Relaxed structures: Fm-3m Cu(110) on Cmc21 Sr2Nb2O7(010)

8 cells of Cu(110) on 3 of Sr2Nb2O7(010), with [001] along [10-1]; the film is strained by −2.0% and −3.9% in the plane and +2.9% along its normal. The learned potential PET-MAD placed the film on the substrate, for up to three pairs of terminations. DFT then relaxed up to 6 Å on each side of the interface, with the rest of the substrate held and the rest of the film rigid, and the same atoms of each slab alone.

The interface (Cu80Nb24O84Sr24), relaxed in r2SCAN+rVV10:
212
Lattice="3.9609 5.7132 0 -7.9218 5.7132 0 0 0 51.2" pbc="T T F"
O 0.003 1.044 6.722
O -3.958 6.757 6.722
O 0.003 6.757 6.722
O -3.958 3.892 7.1
O 0.003 3.892 7.1
O -3.958 9.605 7.1
Sr -1.979 2.408 7.411
Sr -5.94 8.121 7.411
Sr -1.979 8.121 7.411
Nb -3.956 5.456 7.994
Nb 0.005 5.456 7.994
Nb -3.956 11.169 7.994
O -5.94 5.666 8.376
O -1.979 5.666 8.376
O 1.982 5.666 8.376
O 0.002 1.749 9.403
O -3.959 7.462 9.403
O 0.002 7.462 9.403
O -3.959 4.607 9.947
O 0.002 4.607 9.947
O -3.959 10.32 9.947
Nb -3.949 2.877 10.858
Nb 0.012 2.877 10.858
Nb -3.949 8.59 10.858
Sr -5.936 5.734 11.01
Sr -1.975 5.734 11.01
Sr 1.986 5.734 11.01
O -1.979 2.993 11.092
O 1.982 2.993 11.092
O -1.979 8.706 11.092
O 0 1.424 12.199
O -3.961 7.137 12.199
O 0 7.137 12.199
O -3.961 4.28 12.615
O 0 4.28 12.615
O -3.961 9.994 12.615
O -5.941 5.855 13.71
O -1.98 5.855 13.71
O 1.981 5.855 13.71
Sr -1.98 2.875 13.784
Sr 1.981 2.875 13.784
Sr -1.98 8.588 13.784
Nb 0 0.006 13.961
Nb -3.961 5.72 13.961
Nb 0 5.72 13.961
O 0 1.74 14.879
O -3.961 7.453 14.879
O 0 7.453 14.879
O -3.961 4.558 15.382
O 0 4.558 15.382
O -3.961 10.271 15.382
O -1.98 2.883 16.434
O 1.981 2.883 16.434
O -1.98 8.596 16.434
Nb 0 2.689 16.736
Nb -3.961 8.402 16.736
Nb 0 8.402 16.736
O 0 1.18 17.748
O -3.961 6.893 17.748
O 0 6.893 17.748
Sr -5.941 5.352 17.904
Sr -1.98 5.352 17.904
Sr 1.981 5.352 17.904
O -3.961 3.9 18.15
O 0 3.899 18.15
O -3.961 9.613 18.15
O -5.941 6.756 19.99
O -1.981 6.756 19.99
O 1.981 6.756 19.99
Sr 0 2.495 20.236
Sr -3.961 8.209 20.236
Sr 0 8.209 20.236
O -1.98 4.036 20.392
O 1.981 4.036 20.392
O -1.98 9.749 20.392
Nb -5.941 5.546 21.404
Nb -1.98 5.546 21.404
Nb 1.981 5.546 21.404
O 0 0.026 21.706
O -3.961 5.739 21.706
O 0 5.739 21.706
O -1.981 1.701 22.759
O -5.941 7.414 22.759
O -1.981 7.414 22.759
O -5.941 4.597 23.261
O -1.98 4.597 23.261
O 1.981 4.597 23.261
Nb -1.98 2.863 24.179
Nb 1.981 2.863 24.179
Nb -1.98 8.576 24.179
Sr 0 0.018 24.356
O -3.961 2.999 24.43
O 0 2.998 24.43
Sr -3.961 5.731 24.356
Sr 0 5.731 24.356
O -3.961 8.712 24.43
O -5.941 7.137 25.525
O -1.98 7.137 25.525
O 1.981 7.137 25.525
O -1.98 4.28 25.941
O 1.981 4.28 25.941
O -1.98 9.994 25.941
O 0.012 0.145 27.07
Sr -3.962 2.964 27.123
Sr 0.012 2.958 27.085
O -3.975 5.869 27.084
Nb -5.941 5.81 27.184
Nb -1.999 5.822 27.183
O 0.002 5.83 27.209
Nb 2.004 5.821 27.194
Sr -3.966 8.703 27.157
O -1.931 1.782 28.212
O -5.944 7.486 28.274
O -2.04 7.46 28.279
O -5.944 4.574 28.685
O -2.108 4.633 28.698
O 2.104 4.635 28.718
O -0.01 3.178 29.677
O 0.016 8.405 29.678
O -3.961 8.589 29.899
Nb -1.968 2.926 30.023
Nb 1.929 2.865 30.069
Nb -1.913 8.606 30.084
Sr 0.066 5.748 30.184
Sr -3.935 5.811 30.316
Sr -3.983 11.193 30.421
O -1.764 1.389 31.039
O -6.171 7.044 31.059
O -1.921 7.091 31.212
O -2.275 4.206 31.32
O -5.661 4.263 31.306
O 1.918 4.206 31.415
Cu -1.064 2.01 32.989
Cu -2.984 3.568 33.068
Cu -5.048 4.892 33.112
Cu 0.963 4.958 33.095
Cu -1.039 6.4 33.067
Cu -6.881 6.487 33.091
Cu -3.002 7.812 33.1
Cu -4.999 9.224 33.1
Cu -1.009 4.245 34.325
Cu -3.034 5.67 34.349
Cu 2.98 5.688 34.329
Cu 0.938 7.097 34.324
Cu 0.919 2.813 34.371
Cu -4.952 7.11 34.36
Cu -1.008 8.521 34.38
Cu -3.04 9.951 34.352
Cu -1.044 2.099 35.585
Cu -2.998 3.533 35.599
Cu -4.999 4.955 35.62
Cu 0.97 4.972 35.612
Cu -6.951 6.388 35.62
Cu -1.037 6.371 35.612
Cu -2.991 7.823 35.633
Cu -5.003 9.243 35.621
Cu 0.944 2.813 36.925
Cu -1.024 4.24 36.915
Cu -3.01 5.67 36.925
Cu 2.94 5.683 36.915
Cu -4.982 7.107 36.933
Cu 0.95 7.104 36.917
Cu -1.019 8.53 36.936
Cu -3.011 9.957 36.932
Cu -1.029 2.1 38.229
Cu -3.003 3.535 38.231
Cu -4.987 4.959 38.233
Cu 0.954 4.961 38.227
Cu -6.969 6.389 38.233
Cu -1.025 6.385 38.228
Cu -3.006 7.814 38.236
Cu -4.99 9.25 38.233
Cu 0.954 2.818 39.536
Cu -1.026 4.246 39.536
Cu -3.007 5.674 39.536
Cu 2.934 5.674 39.536
Cu -4.987 7.103 39.536
Cu 0.954 7.102 39.536
Cu -1.026 8.531 39.536
Cu -3.007 9.959 39.536
Cu -1.027 2.103 40.809
Cu -3.007 3.532 40.809
Cu -4.987 4.96 40.809
Cu 0.954 4.96 40.809
Cu -6.968 6.388 40.809
Cu -1.027 6.388 40.809
Cu -3.007 7.817 40.809
Cu -4.987 9.245 40.809
Cu 0.954 2.817 42.082
Cu -1.026 4.245 42.082
Cu -3.007 5.673 42.082
Cu 2.935 5.673 42.082
Cu -4.987 7.101 42.082
Cu 0.954 7.101 42.082
Cu -1.026 8.53 42.082
Cu -3.007 9.958 42.082
Cu -1.027 2.1 43.395
Cu -3.007 3.529 43.395
Cu -4.988 4.957 43.395
Cu 0.954 4.957 43.395
Cu -6.968 6.385 43.395
Cu -1.027 6.385 43.395
Cu -3.007 7.813 43.395
Cu -4.988 9.242 43.395
Cu 0.953 2.814 44.592
Cu -1.028 4.242 44.592
Cu -3.008 5.67 44.592
Cu 2.933 5.67 44.592
Cu -4.988 7.099 44.592
Cu 0.953 7.099 44.592
Cu -1.028 8.527 44.592
Cu -3.008 9.955 44.592

The strained slab of Fm-3m Cu(110) alone (Cu80), relaxed in r2SCAN+rVV10:
80
Lattice="3.9609 5.7132 0 -7.9218 5.7132 0 0 0 25.6" pbc="T T F"
Cu -1.022 2.112 7.02
Cu -3.002 3.541 7.02
Cu -4.983 4.969 7.02
Cu 0.959 4.969 7.02
Cu -6.963 6.397 7.02
Cu -1.022 6.397 7.02
Cu -3.002 7.825 7.02
Cu -4.983 9.254 7.02
Cu 0.959 2.826 8.225
Cu -1.022 4.255 8.225
Cu -3.002 5.683 8.225
Cu 2.939 5.683 8.225
Cu -4.983 7.111 8.225
Cu 0.959 7.111 8.225
Cu -1.022 8.54 8.225
Cu -3.002 9.968 8.225
Cu -1.022 2.112 9.541
Cu -3.002 3.541 9.541
Cu -4.983 4.969 9.541
Cu 0.959 4.969 9.541
Cu -6.963 6.397 9.541
Cu -1.022 6.397 9.541
Cu -3.002 7.826 9.541
Cu -4.983 9.254 9.541
Cu 0.959 2.827 10.825
Cu -1.022 4.255 10.825
Cu -3.002 5.683 10.825
Cu 2.939 5.683 10.825
Cu -4.983 7.112 10.825
Cu 0.959 7.112 10.825
Cu -1.022 8.54 10.825
Cu -3.002 9.968 10.825
Cu -1.022 2.113 12.145
Cu -3.002 3.541 12.145
Cu -4.983 4.969 12.145
Cu 0.959 4.969 12.145
Cu -6.963 6.398 12.145
Cu -1.022 6.398 12.145
Cu -3.002 7.826 12.145
Cu -4.983 9.254 12.145
Cu 0.959 2.827 13.44
Cu -1.022 4.255 13.44
Cu -3.002 5.684 13.44
Cu 2.939 5.684 13.44
Cu -4.982 7.112 13.44
Cu 0.959 7.112 13.44
Cu -1.022 8.54 13.44
Cu -3.002 9.969 13.44
Cu -1.022 2.113 14.713
Cu -3.002 3.541 14.713
Cu -4.983 4.969 14.713
Cu 0.959 4.969 14.713
Cu -6.963 6.398 14.713
Cu -1.022 6.398 14.713
Cu -3.002 7.826 14.713
Cu -4.983 9.254 14.713
Cu 0.959 2.826 15.985
Cu -1.022 4.254 15.985
Cu -3.002 5.683 15.985
Cu 2.939 5.683 15.985
Cu -4.982 7.111 15.985
Cu 0.959 7.111 15.985
Cu -1.021 8.539 15.985
Cu -3.002 9.967 15.985
Cu -1.022 2.11 17.298
Cu -3.002 3.538 17.298
Cu -4.983 4.966 17.298
Cu 0.959 4.966 17.298
Cu -6.963 6.394 17.298
Cu -1.022 6.394 17.298
Cu -3.002 7.823 17.298
Cu -4.983 9.251 17.298
Cu 0.958 2.823 18.495
Cu -1.023 4.252 18.495
Cu -3.003 5.68 18.495
Cu 2.938 5.68 18.495
Cu -4.984 7.108 18.495
Cu 0.958 7.108 18.495
Cu -1.023 8.536 18.495
Cu -3.003 9.965 18.495
